Relaxed crystal structures

TbOs2Si2 (I4/mmm), relaxed in PBE:
{"group": "I4/mmm", "cell": {"a": 4.167, "c": 9.741}, "sites": [["Tb", "2a", 0, 0, 0], ["Os", "4d", 0, 0.5, 0.25], ["Si", "4e", 0, 0, 0.3723]]}

TbCo2Si2 (I4/mmm), relaxed in PBE:
{"group": "I4/mmm", "cell": {"a": 3.882, "c": 9.79}, "sites": [["Tb", "2a", 0, 0, 0], ["Co", "4d", 0, 0.5, 0.25], ["Si", "4e", 0, 0, 0.3711]]}

TbMn2Si2 (I4/mmm), relaxed in PBE:
{"group": "I4/mmm", "cell": {"a": 3.899, "c": 10.371}, "sites": [["Tb", "2a", 0, 0, 0], ["Mn", "4d", 0, 0.5, 0.25], ["Si", "4e", 0, 0, 0.3797]]}

TbCr2Si2 (I4/mmm), relaxed in PBE:
{"group": "I4/mmm", "cell": {"a": 3.927, "c": 10.653}, "sites": [["Tb", "2a", 0, 0, 0], ["Cr", "4d", 0, 0.5, 0.25], ["Si", "4e", 0, 0, 0.3853]]}

TbCr2Si2 (I4/mmm), no spin, relaxed in PBE:
{"group": "I4/mmm", "cell": {"a": 3.837, "c": 10.764}, "sites": [["Tb", "2a", 0, 0, 0], ["Cr", "4d", 0, 0.5, 0.25], ["Si", "4e", 0, 0, 0.3846]]}

TbFe2Si2 (I4/mmm), relaxed in PBE:
{"group": "I4/mmm", "cell": {"a": 3.963, "c": 9.564}, "sites": [["Tb", "2a", 0, 0, 0], ["Fe", "4d", 0, 0.5, 0.25], ["Si", "4e", 0, 0, 0.3653]]}

TbIrBe2Si (I4mm), relaxed in PBE:
{"group": "I4mm", "cell": {"a": 3.916, "c": 9.877}, "sites": [["Tb", "2a", 0, 0, 0], ["Be", "4b", 0, 0.5, 0.2557], ["Si", "2a", 0, 0, 0.3883], ["Ir", "2a", 0, 0, 0.6303]]}

TbNi2Si2 (I4/mmm), relaxed in PBE:
{"group": "I4/mmm", "cell": {"a": 3.986, "c": 9.522}, "sites": [["Tb", "2a", 0, 0, 0], ["Ni", "4d", 0, 0.5, 0.25], ["Si", "4e", 0, 0, 0.3723]]}

TbNi2BeSi (I4mm), relaxed in PBE:
{"group": "I4mm", "cell": {"a": 3.887, "c": 9.463}, "sites": [["Tb", "2a", 0, 0, 0], ["Ni", "4b", 0, 0.5, 0.2434], ["Si", "2a", 0, 0, 0.3718], ["Be", "2a", 0, 0, 0.6265]]}

TbOs2SiB (I4mm), relaxed in PBE:
{"group": "I4mm", "cell": {"a": 4.021, "c": 9.426}, "sites": [["Tb", "2a", 0, 0, 0], ["Os", "4b", 0, 0.5, 0.2402], ["Si", "2a", 0, 0, 0.3794], ["B", "2a", 0, 0, 0.6394]]}

TbFeSi (P4/nmm), relaxed in PBE:
{"group": "P4/nmm", "origin": 2, "cell": {"a": 4.037, "c": 6.571}, "sites": [["Tb", "2c", 0.25, 0.25, 0.6848], ["Fe", "2a", 0.75, 0.25, 0], ["Si", "2c", 0.25, 0.25, 0.1764]]}
